Relaxed structures from a DFT study of N on O's site in amorphous In2O3

They can include metastable forms and reference structures, such as a clean host or a free molecule. Learned potentials proposed many of the starting structures, and made any amorphous part.

A periodic cell (In72NO107, charge +1), relaxed in r2SCAN:
180
Lattice="13.4333 0 0 0 13.4333 0 0 0 13.4333" pbc="T T T"
In 13.084 8.098 0.044
O 11.929 0.378 0.189
In 9.907 6.708 0.206
In 9.751 10.077 0.185
In 2.023 10.797 0.164
In 7.494 1.151 0.335
O 6.797 3.081 0.256
O 1.064 4.006 0.391
O 5.553 7.384 0.416
O 3.931 4.707 0.75
In 12.567 4.823 0.804
In 12.591 11.817 0.952
O 2.954 12.454 0.963
O 11.16 8.453 1.07
O 0.482 9.693 1.156
O 5.942 13.365 1.291
In 2.703 2.922 1.422
In 7.933 4.417 1.353
O 1.056 1.465 1.515
In 7.254 8.315 1.476
O 3.418 9.655 1.53
O 6.057 10.106 1.48
In 10.509 1.136 1.627
O 12.01 2.934 1.726
O 8.409 6.535 1.799
In 7.456 11.78 1.755
O 10.899 5.496 1.92
O 0.094 6.56 1.921
O 8.64 9.908 1.994
O 8.56 0.283 2.112
In 4.853 6.22 2.09
In 1.91 8.303 2.087
O 10.94 11.655 2.304
O 9.136 3.05 2.504
O 6.344 4.902 2.646
O 0.213 12.345 2.678
In 2.052 13.268 2.672
O 3.524 1.478 2.779
O 2.975 6.654 2.838
In 11.602 7.267 2.769
In 4.663 10.485 3.067
O 1.798 3.604 3.226
In 5.236 0.377 3.314
O 6.396 2.095 3.33
In 13.4 2.207 3.268
O 6.31 7.632 3.389
In 10.14 10.031 3.443
In 10.775 3.969 3.454
In 1.184 5.599 3.49
N 11.459 0.998 3.621
O 6.313 11.89 3.58
O 3.587 12.205 3.824
In 8.307 1.544 3.899
O 9.977 7.919 3.962
O 1.372 8.856 4.033
In 8.159 6.686 4.055
In 12.11 12.409 4.11
O 12.7 3.942 4.328
In 6.093 3.887 4.442
O 1.258 0.983 4.522
O 10.516 1.771 4.536
In 3.009 2.403 4.642
O 12.54 6.988 4.553
O 11.895 10.407 4.567
O 9.618 5.159 4.789
O 4.674 9.471 4.888
O 9.007 10.73 4.978
O 4.187 4.093 5.142
In 13.016 8.905 5.265
O 4.6 0.999 5.406
In 7.258 11.702 5.436
O 7.933 0.216 5.458
O 1.475 5.645 5.457
O 6.848 5.632 5.5
In 5.858 7.832 5.633
In 2.738 8.886 5.561
O 7.463 2.817 5.721
In 10.823 6.646 5.832
O 7.99 7.969 5.969
In 3.658 12.359 5.963
O 12.361 13.068 6.223
In 0.221 4.164 6.325
O 2.039 2.884 6.473
In 3.209 5.292 6.539
O 3.851 7.328 6.505
O 2.451 10.729 6.541
In 0.684 0.784 6.626
In 10.965 1.444 6.584
In 6.428 1.085 6.653
In 8.368 4.386 6.663
O 11.243 8.508 6.723
In 9.313 9.569 6.687
O 5.573 12.183 6.725
O 0.874 8.559 6.814
O 12.262 5.572 6.987
O 12.766 2.391 7.109
O 2.546 0.112 7.266
O 7.757 10.936 7.347
O 9.54 5.943 7.46
O 9.905 3.053 7.676
In 3.28 1.925 7.862
O 1.483 5.281 7.938
O 6.019 8.177 7.876
In 0.324 6.969 8.04
O 10.35 0.218 8.127
O 5.296 2.216 8.097
In 7.788 7.062 8.128
O 10.43 10.892 8.098
In 1.536 10.097 8.329
In 12.04 12.235 8.341
In 5.981 10.726 8.403
O 7.565 0.659 8.489
In 11.019 4.773 8.493
O 4.067 5.24 8.542
O 7.319 4.892 8.564
In 4.124 7.788 8.733
O 9.093 8.574 8.661
O 0.164 0.313 8.785
In 8.856 12.089 8.795
In 11.196 8.87 8.916
O 12.907 10.277 8.938
O 4.188 9.94 9.036
O 1.976 8.12 9.113
In 9.315 1.643 9.348
In 5.565 4.065 9.327
O 2.118 2.663 9.412
O 12.168 7.005 9.367
O 12.813 4.141 9.5
In 13.018 2.129 9.654
In 2.276 4.814 9.767
O 5.519 12.382 9.765
O 1.86 11.369 9.897
In 6.142 0.94 10.012
O 7.666 10.711 10.01
O 7.656 7.006 10.396
O 10.325 4.961 10.482
O 12.12 12.454 10.542
O 11.084 1.748 10.619
In 3.807 11.385 10.617
O 8.964 13.139 10.649
O 4.987 2.522 10.693
O 8.338 2.905 10.69
In 8.202 5.012 10.736
O 3.941 7.141 10.768
In 8.464 8.92 10.799
In 0.884 12.917 10.833
O 10.572 9.35 10.915
In 12.43 5.589 10.999
O 1.125 5.993 11.128
In 2.032 8.104 11.249
In 12.383 10.489 11.222
In 2.829 2.023 11.299
O 6.091 4.997 11.334
O 3.069 13.364 11.37
O 0.673 1.531 11.488
O 3.158 4.168 11.572
In 5.836 7.076 11.647
O 0.088 8.84 11.616
In 7.031 11.878 11.606
O 6.306 9.081 11.743
In 10.661 13.309 11.88
In 10.142 3.197 11.969
O 6.416 0.459 12.069
O 3.075 9.797 12.064
O 5.072 11.508 12.403
O 12.125 3.689 12.474
In 5.107 3.619 12.639
O 0.454 11.752 12.603
O 9.015 4.896 12.923
O 11.937 6.417 12.856
O 11.194 11.275 12.861
In 2.282 5.47 12.969
O 8.714 8.339 12.981
O 9.529 1.496 13.16
O 3.768 1.99 13.246
In 4.88 9.549 13.237
O 8.293 11.65 13.249
In 4.424 13.367 13.208
In 13.245 2.038 13.349
O 1.85 7.449 13.403

A periodic cell (In72NO107, charge +1), relaxed in HSE06:
180
Lattice="13.4333 0 0 0 13.4333 0 0 0 13.4333" pbc="T T T"
In 13.102 8.081 0.02
O 11.904 0.386 0.192
O 6.812 3.084 0.246
In 9.922 6.752 0.213
In 2.016 10.783 0.159
In 7.493 1.148 0.338
O 1.061 3.991 0.385
O 5.57 7.386 0.412
In 9.812 10.194 0.397
O 3.919 4.693 0.732
In 12.566 4.811 0.797
In 12.57 11.828 0.897
O 2.925 12.447 0.964
O 11.21 8.393 1.074
O 0.511 9.652 1.14
In 7.942 4.431 1.337
O 5.922 13.381 1.308
In 2.694 2.895 1.407
O 1.038 1.459 1.512
In 7.255 8.33 1.475
O 3.406 9.657 1.535
O 6.019 10.111 1.5
In 10.489 1.21 1.608
O 11.998 2.926 1.738
O 8.407 6.537 1.78
In 7.402 11.783 1.786
O 10.921 5.494 1.922
O 0.126 6.507 1.953
O 8.559 0.302 2.112
In 4.882 6.213 2.054
In 1.914 8.304 2.084
O 8.552 9.905 2.101
O 10.882 11.353 2.076
O 9.136 3.069 2.523
O 6.329 4.87 2.614
O 0.162 12.35 2.64
In 2.025 13.253 2.667
O 3.499 1.459 2.782
O 3.019 6.673 2.804
In 11.638 7.249 2.774
In 4.642 10.477 3.084
O 1.794 3.575 3.208
In 5.217 0.385 3.331
In 13.369 2.18 3.26
O 6.38 2.092 3.362
In 1.305 5.58 3.44
O 6.323 7.603 3.373
In 10.765 3.996 3.457
In 10.103 10.008 3.512
N 11.42 0.931 3.593
O 6.283 11.902 3.61
O 3.553 12.189 3.835
In 8.291 1.543 3.888
O 9.989 7.916 3.939
O 1.373 8.842 4.037
In 8.171 6.716 4.052
In 12.176 12.429 4.16
O 12.641 3.849 4.358
In 6.08 3.904 4.432
O 1.221 0.963 4.502
O 10.501 1.655 4.518
O 11.902 10.448 4.548
In 2.99 2.39 4.637
O 12.51 7.022 4.581
O 9.621 5.189 4.789
O 4.658 9.413 4.863
O 9.009 10.773 5.032
O 4.174 4.075 5.148
In 13.005 8.925 5.25
O 4.584 0.999 5.408
O 1.477 5.591 5.413
O 7.879 0.251 5.457
O 6.847 5.641 5.472
In 7.253 11.737 5.458
In 5.857 7.796 5.634
In 2.731 8.882 5.565
O 7.448 2.855 5.726
In 10.814 6.662 5.848
O 7.985 7.992 5.951
In 3.642 12.361 5.964
O 12.392 13.077 6.231
In 0.195 4.167 6.292
O 2.008 2.846 6.458
In 3.199 5.289 6.535
O 3.813 7.318 6.506
In 0.683 0.824 6.637
In 10.966 1.459 6.575
O 2.483 10.705 6.569
In 6.42 1.14 6.659
In 8.348 4.415 6.663
O 11.205 8.539 6.7
In 9.266 9.584 6.723
O 5.55 12.177 6.716
O 0.843 8.569 6.807
O 12.248 5.568 6.989
O 12.748 2.405 7.089
O 2.536 0.124 7.243
O 7.747 10.989 7.387
O 9.533 5.943 7.465
O 9.896 3.056 7.662
In 3.281 1.927 7.842
O 6.006 8.042 7.84
O 1.473 5.28 7.914
In 0.343 6.97 8.027
O 10.354 0.236 8.112
O 5.278 2.223 8.097
O 10.43 10.916 8.103
In 7.802 7.065 8.17
In 1.506 10.107 8.324
In 12.04 12.259 8.34
In 5.982 10.844 8.425
O 7.556 0.692 8.504
In 11.016 4.744 8.478
O 4.037 5.156 8.529
O 7.317 4.903 8.584
In 4.132 7.826 8.724
O 9.079 8.594 8.66
O 0.158 0.34 8.781
In 8.881 12.09 8.839
In 11.201 8.873 8.867
O 12.905 10.304 8.907
O 1.997 8.154 9.102
O 4.283 9.944 9.079
In 9.323 1.647 9.345
In 5.568 4.066 9.333
O 12.208 7.035 9.346
O 2.143 2.638 9.412
O 12.802 4.125 9.509
In 13.013 2.122 9.687
In 2.263 4.775 9.738
O 5.507 12.41 9.798
O 1.888 11.387 9.872
In 6.175 0.937 10.049
O 7.7 10.734 10.074
O 7.702 7.033 10.444
O 10.341 4.978 10.461
O 12.155 12.453 10.529
O 11.09 1.751 10.619
In 3.809 11.38 10.633
O 9 13.177 10.641
O 5.027 2.521 10.704
O 8.382 2.933 10.683
O 3.973 7.173 10.741
In 8.216 5.028 10.751
O 10.625 9.308 10.839
In 0.892 12.904 10.831
In 8.527 8.946 10.86
In 12.431 5.617 10.963
O 1.139 5.98 11.087
In 2.046 8.091 11.24
In 12.365 10.473 11.192
In 2.85 2.009 11.292
O 6.097 5.016 11.337
O 3.068 13.357 11.389
O 0.685 1.516 11.493
O 3.156 4.149 11.552
In 5.852 7.101 11.636
O 0.122 8.868 11.622
In 7.023 11.84 11.674
O 6.337 9.088 11.812
In 10.687 13.314 11.859
In 10.15 3.209 11.961
O 6.438 0.429 12.087
O 3.077 9.786 12.073
O 5.054 11.508 12.421
O 12.119 3.658 12.494
In 5.114 3.625 12.638
O 0.458 11.751 12.608
O 11.965 6.396 12.84
O 11.169 11.294 12.771
O 9.04 4.93 12.921
In 2.27 5.437 12.941
O 8.808 8.45 13.034
O 9.52 1.531 13.163
O 3.776 1.984 13.24
In 4.408 13.358 13.231
In 13.243 2.025 13.342
In 4.872 9.547 13.254
O 8.274 11.67 13.319
O 1.844 7.407 13.379

A periodic cell (In72NO107, net moment 1 μB), relaxed in r2SCAN:
180
Lattice="13.4333 0 0 0 13.4333 0 0 0 13.4333" pbc="T T T"
In 13.074 8.084 0.015
O 11.927 0.384 0.154
In 9.9 6.751 0.203
In 2.009 10.781 0.188
O 6.805 3.088 0.259
In 7.508 1.156 0.367
O 1.059 3.994 0.403
O 5.546 7.386 0.41
In 9.825 10.185 0.378
O 3.938 4.699 0.754
In 12.539 4.813 0.817
In 12.579 11.846 0.885
O 2.991 12.424 0.955
O 11.167 8.401 1.069
O 0.488 9.635 1.134
In 7.946 4.438 1.343
O 5.944 13.385 1.316
In 2.72 2.905 1.417
In 7.241 8.346 1.449
O 1.088 1.432 1.486
O 3.399 9.624 1.541
O 6.021 10.134 1.469
In 10.498 1.211 1.614
O 12.029 2.92 1.693
O 8.395 6.562 1.78
In 7.439 11.791 1.79
O 0.096 6.53 1.924
O 10.879 5.466 1.953
O 10.888 11.314 2.026
O 8.576 0.287 2.141
In 4.859 6.229 2.094
In 1.891 8.262 2.083
O 8.55 9.901 2.103
O 9.158 3.044 2.392
O 0.313 12.161 2.6
In 2.074 13.248 2.648
O 6.356 4.91 2.659
O 3.548 1.463 2.777
O 2.964 6.619 2.838
In 11.598 7.238 2.768
In 4.647 10.477 3.068
In 13.41 2.183 3.234
O 1.817 3.563 3.223
In 5.265 0.388 3.346
N 11.738 0.737 3.32
O 6.42 2.115 3.37
O 6.281 7.644 3.362
In 10.733 3.925 3.531
In 1.163 5.546 3.484
In 10.118 10.018 3.496
O 6.295 11.884 3.605
O 3.582 12.191 3.83
In 8.34 1.589 3.938
In 8.133 6.712 4.036
O 9.979 7.921 3.969
O 1.365 8.846 4.029
In 12.346 12.359 4.165
O 12.742 3.951 4.278
O 1.262 0.918 4.498
In 6.069 3.916 4.465
O 11.918 10.41 4.544
In 2.998 2.366 4.643
O 12.528 6.978 4.557
O 10.185 2.204 4.759
O 9.56 5.209 4.787
O 4.661 9.456 4.888
O 9.04 10.798 5.024
O 4.159 4.06 5.178
In 13.016 8.885 5.257
O 4.577 0.985 5.424
O 1.476 5.628 5.449
O 7.863 0.236 5.464
O 6.798 5.689 5.505
In 7.246 11.714 5.457
In 5.853 7.824 5.636
In 2.73 8.874 5.555
O 7.333 2.873 5.824
In 10.794 6.664 5.823
O 7.981 8.014 5.955
In 3.643 12.344 5.964
O 12.418 13.039 6.225
In 0.202 4.153 6.304
In 10.889 1.519 6.528
O 1.982 2.811 6.463
In 3.207 5.301 6.543
O 3.842 7.33 6.517
O 2.429 10.714 6.531
In 0.682 0.818 6.632
In 6.403 1.107 6.678
In 8.376 4.393 6.671
O 11.24 8.529 6.701
In 9.299 9.593 6.711
O 5.546 12.151 6.74
O 0.871 8.538 6.809
O 12.248 5.572 6.962
O 12.719 2.398 7.085
O 2.535 0.087 7.276
O 7.75 10.958 7.372
O 9.529 5.973 7.461
O 9.875 3.11 7.755
In 3.272 1.9 7.857
O 1.483 5.254 7.925
O 6.016 8.189 7.885
In 0.33 6.946 8.03
O 10.358 0.259 8.086
O 5.272 2.209 8.13
In 7.785 7.084 8.146
O 10.431 10.917 8.104
In 1.535 10.089 8.326
In 12.044 12.263 8.309
In 5.981 10.725 8.424
O 7.561 0.669 8.499
In 11.02 4.808 8.499
O 4.066 5.247 8.549
O 7.31 4.928 8.583
In 4.123 7.788 8.736
O 9.095 8.592 8.656
O 0.181 0.345 8.777
In 8.86 12.115 8.8
In 11.211 8.855 8.882
O 12.911 10.278 8.903
O 4.182 9.939 9.048
O 1.974 8.107 9.109
In 9.317 1.666 9.344
In 5.566 4.065 9.334
O 12.166 6.972 9.344
O 2.142 2.666 9.411
O 12.822 4.142 9.49
In 12.995 2.132 9.652
In 2.275 4.805 9.763
O 5.528 12.377 9.781
O 1.861 11.372 9.887
In 6.163 0.934 10.044
O 7.698 10.716 10.04
O 7.689 7.04 10.429
O 10.329 4.97 10.489
O 12.146 12.467 10.498
O 11.081 1.756 10.62
In 3.803 11.389 10.624
O 8.97 13.166 10.638
O 5.011 2.525 10.715
O 8.33 2.918 10.699
In 8.204 5.028 10.735
O 3.952 7.154 10.77
In 8.527 8.946 10.85
In 0.888 12.926 10.818
O 10.636 9.284 10.866
In 12.434 5.57 11.005
O 1.128 5.982 11.12
In 12.389 10.485 11.174
In 2.841 2.023 11.298
O 6.091 5.016 11.334
In 2.038 8.095 11.251
O 3.074 13.366 11.365
O 0.68 1.541 11.48
O 3.164 4.165 11.572
In 5.85 7.098 11.646
O 0.098 8.836 11.593
In 7.04 11.853 11.645
O 6.312 9.1 11.772
In 10.672 13.307 11.857
In 10.134 3.208 11.971
O 6.431 0.446 12.094
O 3.063 9.799 12.067
O 5.068 11.509 12.404
O 12.125 3.694 12.461
In 5.119 3.628 12.643
O 0.469 11.745 12.586
O 11.177 11.299 12.742
O 9.014 4.935 12.91
O 11.935 6.402 12.853
In 2.277 5.45 12.974
O 8.764 8.45 13.025
O 9.526 1.501 13.143
O 3.783 1.986 13.242
In 4.856 9.55 13.241
In 4.443 13.367 13.214
In 13.25 2.04 13.343
O 8.297 11.68 13.299
O 1.853 7.426 13.389

A periodic cell (In72NO107, net moment 1 μB), relaxed in HSE06:
180
Lattice="13.4333 0 0 0 13.4333 0 0 0 13.4333" pbc="T T T"
In 13.095 8.061 0.021
O 11.918 0.389 0.15
In 9.913 6.751 0.213
In 2.004 10.77 0.197
O 6.811 3.087 0.251
In 7.511 1.158 0.354
O 1.058 3.985 0.403
O 5.56 7.388 0.409
In 9.826 10.189 0.389
O 3.93 4.683 0.73
In 12.539 4.8 0.819
In 12.562 11.869 0.883
O 2.978 12.418 0.953
O 11.196 8.362 1.071
O 0.527 9.59 1.14
In 7.948 4.438 1.337
O 5.944 13.394 1.315
In 2.72 2.884 1.406
O 1.088 1.429 1.485
In 7.248 8.345 1.464
O 6.015 10.128 1.489
In 10.494 1.232 1.609
O 3.408 9.627 1.551
O 12.036 2.902 1.679
O 8.398 6.554 1.77
In 7.422 11.79 1.79
O 0.108 6.494 1.95
O 10.894 5.453 1.961
O 10.896 11.262 2.003
O 8.574 0.301 2.131
In 4.876 6.215 2.058
In 1.913 8.264 2.093
O 8.544 9.909 2.104
O 9.16 3.061 2.397
O 6.333 4.881 2.628
O 0.311 12.164 2.589
In 2.075 13.242 2.646
O 3.544 1.45 2.78
O 2.994 6.619 2.799
In 11.605 7.217 2.776
In 4.648 10.471 3.085
In 13.401 2.171 3.226
O 1.829 3.545 3.205
In 5.266 0.397 3.35
N 11.742 0.705 3.295
O 6.419 2.115 3.4
In 1.243 5.526 3.442
O 6.311 7.624 3.352
In 10.719 3.932 3.549
In 10.109 10.026 3.506
O 6.291 11.897 3.608
O 3.571 12.175 3.84
In 8.336 1.587 3.92
O 9.979 7.936 3.943
In 8.153 6.741 4.045
O 1.377 8.818 4.046
In 12.388 12.358 4.184
O 12.721 3.917 4.263
O 1.253 0.927 4.487
In 6.063 3.933 4.456
O 11.925 10.414 4.526
In 2.995 2.362 4.642
O 12.49 7.003 4.58
O 10.16 2.2 4.755
O 9.569 5.235 4.796
O 4.65 9.394 4.861
O 9.017 10.793 5.03
O 4.154 4.061 5.167
In 13.011 8.89 5.246
O 4.579 0.983 5.418
O 1.475 5.596 5.413
O 7.829 0.267 5.462
O 6.804 5.699 5.479
In 7.25 11.746 5.462
In 5.853 7.794 5.641
In 2.728 8.87 5.572
O 7.306 2.915 5.845
In 10.786 6.679 5.845
O 7.978 8.024 5.954
In 3.628 12.352 5.963
O 12.472 12.99 6.23
In 0.178 4.168 6.265
In 10.861 1.573 6.535
O 1.985 2.827 6.457
In 3.188 5.287 6.539
O 3.807 7.315 6.53
In 0.665 0.834 6.626
O 2.468 10.692 6.569
In 6.398 1.156 6.677
In 8.355 4.418 6.68
O 11.203 8.547 6.704
In 9.269 9.604 6.721
O 5.529 12.129 6.714
O 0.836 8.551 6.815
O 12.71 2.405 7.003
O 12.232 5.568 6.971
O 2.52 0.111 7.242
O 7.748 10.999 7.389
O 9.516 5.974 7.471
In 3.253 1.911 7.849
O 9.86 3.123 7.765
O 1.466 5.272 7.914
O 6 8.086 7.853
In 0.333 6.957 8.036
O 10.365 0.283 8.064
O 5.246 2.188 8.142
O 10.428 10.939 8.102
In 7.79 7.087 8.171
In 1.494 10.102 8.326
In 12.04 12.283 8.308
In 5.977 10.823 8.424
O 7.554 0.692 8.513
In 11.011 4.8 8.5
O 4.032 5.149 8.532
O 7.301 4.929 8.601
In 4.121 7.831 8.729
O 9.079 8.609 8.659
O 0.158 0.377 8.778
In 8.876 12.116 8.822
In 11.202 8.872 8.865
O 12.896 10.299 8.905
O 1.982 8.15 9.112
O 4.265 9.944 9.087
In 5.564 4.061 9.337
O 12.183 7.002 9.342
In 9.321 1.663 9.355
O 2.144 2.643 9.422
O 12.8 4.122 9.497
In 12.997 2.126 9.709
In 2.26 4.774 9.741
O 5.503 12.4 9.794
O 1.879 11.391 9.868
In 6.161 0.929 10.052
O 7.706 10.74 10.071
O 7.699 7.048 10.445
O 10.336 4.994 10.482
O 12.17 12.459 10.505
O 11.085 1.756 10.629
In 3.8 11.38 10.637
O 9.016 13.187 10.621
O 5.037 2.527 10.723
O 8.374 2.942 10.702
In 8.21 5.037 10.748
O 3.97 7.176 10.74
O 10.634 9.301 10.835
In 0.892 12.91 10.834
In 8.535 8.955 10.857
In 12.433 5.582 10.989
O 1.133 5.969 11.087
In 12.374 10.476 11.181
In 2.853 2.011 11.299
O 6.093 5.028 11.34
In 2.042 8.088 11.252
O 3.071 13.361 11.38
O 0.689 1.522 11.499
O 3.155 4.148 11.555
In 5.85 7.109 11.638
O 0.111 8.853 11.618
In 7.023 11.832 11.676
O 6.326 9.098 11.813
In 10.695 13.313 11.848
In 10.143 3.214 11.974
O 6.451 0.426 12.09
O 3.064 9.791 12.084
O 5.057 11.507 12.411
O 12.125 3.682 12.467
In 5.124 3.629 12.639
O 0.466 11.738 12.608
O 11.167 11.304 12.736
O 9.029 4.943 12.912
O 11.957 6.384 12.851
In 2.265 5.42 12.95
O 8.806 8.458 13.022
O 9.527 1.514 13.149
O 3.792 1.978 13.237
In 4.435 13.358 13.228
In 4.859 9.552 13.257
O 8.279 11.666 13.314
In 13.249 2.037 13.352
O 1.853 7.387 13.37

A periodic cell (In72NO107, charge -1), relaxed in r2SCAN:
180
Lattice="13.4333 0 0 0 13.4333 0 0 0 13.4333" pbc="T T T"
In 13.215 1.98 0.008
In 13.085 8.042 0.051
In 9.749 10.01 0.055
O 11.991 0.273 0.238
In 9.899 6.657 0.176
In 2.071 10.785 0.189
O 6.799 3.062 0.277
In 7.588 1.17 0.359
O 1.048 4 0.45
O 5.529 7.397 0.353
O 3.923 4.703 0.771
In 12.526 4.745 0.87
In 12.668 11.722 0.943
O 11.147 8.435 1.012
O 3.036 12.435 0.952
O 0.491 9.663 1.124
O 5.998 13.402 1.307
In 7.901 4.441 1.373
In 7.27 8.329 1.392
O 6.075 10.134 1.417
In 2.697 2.915 1.467
O 3.436 9.615 1.537
O 1.078 1.43 1.573
In 7.473 11.785 1.713
O 12.009 2.808 1.771
O 8.406 6.554 1.765
In 10.641 0.734 1.871
O 10.871 5.453 1.931
O 0.059 6.569 1.922
O 8.684 9.954 1.917
In 4.839 6.274 2.083
In 1.897 8.279 2.1
O 8.569 0.258 2.188
O 10.981 11.857 2.277
O 9.085 3.08 2.437
O 6.295 4.924 2.638
O 0.401 12.146 2.628
In 2.127 13.259 2.665
O 3.574 1.478 2.791
O 2.93 6.613 2.832
In 11.524 7.257 2.752
In 4.714 10.444 3.062
O 6.282 7.734 3.243
In 5.296 0.399 3.345
O 1.774 3.564 3.271
O 6.392 2.163 3.447
In 13.362 2.152 3.357
In 10.146 10.156 3.385
In 10.688 3.904 3.517
In 1.098 5.553 3.509
O 6.35 11.864 3.565
O 3.648 12.176 3.821
N 11.583 0.904 3.916
In 8.33 1.656 3.895
O 9.956 8.053 3.897
In 8.121 6.819 4.03
O 1.367 8.844 4.039
In 12.373 12.372 4.129
O 12.697 4.028 4.253
O 11.988 10.352 4.337
O 1.33 0.914 4.54
In 6.043 4.014 4.503
O 12.498 6.986 4.527
In 3.011 2.382 4.671
O 9.561 5.349 4.688
O 4.653 9.42 4.881
O 9.101 10.845 4.988
O 9.743 2.7 5.129
O 4.1 4.138 5.101
In 12.994 8.885 5.24
O 7.873 0.318 5.44
O 4.568 0.975 5.419
O 6.691 5.847 5.41
In 7.31 11.774 5.416
O 1.418 5.646 5.48
In 2.716 8.878 5.571
In 5.817 7.809 5.659
In 10.808 6.66 5.818
O 7.976 8.062 5.917
In 3.66 12.368 5.958
In 10.986 1.315 6.108
O 7.049 3.031 6.052
In 0.173 4.128 6.304
O 12.648 12.726 6.289
O 2.053 2.896 6.518
In 8.696 4.102 6.53
In 3.157 5.27 6.558
O 3.774 7.328 6.563
O 2.477 10.718 6.554
In 0.705 0.725 6.651
In 6.379 1.124 6.684
O 11.238 8.527 6.697
In 9.3 9.575 6.661
O 5.585 12.188 6.707
O 12.731 2.288 6.83
O 0.831 8.573 6.816
O 12.256 5.576 6.986
O 2.566 0.081 7.32
O 7.773 10.963 7.312
O 9.523 5.873 7.378
O 10.408 0.245 7.891
In 3.232 1.91 7.936
O 10.021 3.104 7.879
O 6.026 8.079 7.87
O 1.466 5.282 7.974
In 0.312 6.963 8.035
In 7.781 6.931 8.058
O 10.43 10.872 8.111
O 5.243 2.101 8.213
In 1.495 10.109 8.313
In 12.044 12.249 8.324
In 6.005 10.801 8.391
O 7.614 0.667 8.484
In 11.028 4.841 8.55
O 4.055 5.131 8.534
O 7.375 4.829 8.625
O 9.079 8.495 8.608
In 4.121 7.823 8.727
In 8.884 12.138 8.729
O 0.174 0.369 8.835
In 11.166 8.858 8.911
O 4.25 9.958 9.038
O 12.889 10.244 8.972
O 1.965 8.149 9.115
In 9.432 1.637 9.281
In 5.601 4.023 9.304
O 12.14 6.974 9.365
O 2.084 2.657 9.483
O 12.833 4.12 9.51
In 13.018 2.126 9.77
In 2.292 4.808 9.79
O 5.552 12.423 9.777
O 1.879 11.384 9.864
In 6.228 0.986 10.044
O 7.687 10.723 9.955
O 7.664 6.961 10.378
O 10.345 4.962 10.546
O 12.129 12.432 10.542
In 3.824 11.404 10.603
O 9.036 13.123 10.596
O 11.108 1.698 10.673
O 5.009 2.524 10.75
O 8.38 2.818 10.718
In 8.211 4.944 10.719
O 3.933 7.124 10.733
In 8.419 8.888 10.713
In 0.895 12.911 10.841
O 10.526 9.343 10.923
In 12.438 5.54 11.036
O 1.122 5.981 11.147
In 12.398 10.457 11.202
In 2.835 2.016 11.35
In 2.027 8.089 11.252
O 6.098 4.977 11.356
O 3.087 13.356 11.378
O 0.684 1.504 11.576
O 3.144 4.161 11.609
In 5.845 7.05 11.604
O 0.064 8.782 11.611
In 7.061 11.881 11.563
O 6.303 9.068 11.675
In 10.672 13.273 11.922
In 10.123 3.117 12.044
O 3.084 9.792 12.047
O 6.478 0.454 12.093
O 5.104 11.504 12.38
O 12.117 3.633 12.515
O 0.506 11.696 12.574
In 5.109 3.62 12.668
O 8.998 4.849 12.927
O 11.941 6.357 12.882
O 8.676 8.286 12.943
O 11.243 11.216 12.867
In 2.262 5.449 13.008
O 9.617 1.37 13.231
In 4.893 9.534 13.194
O 8.335 11.645 13.194
In 4.491 13.373 13.208
O 3.773 1.978 13.283
O 1.862 7.44 13.403
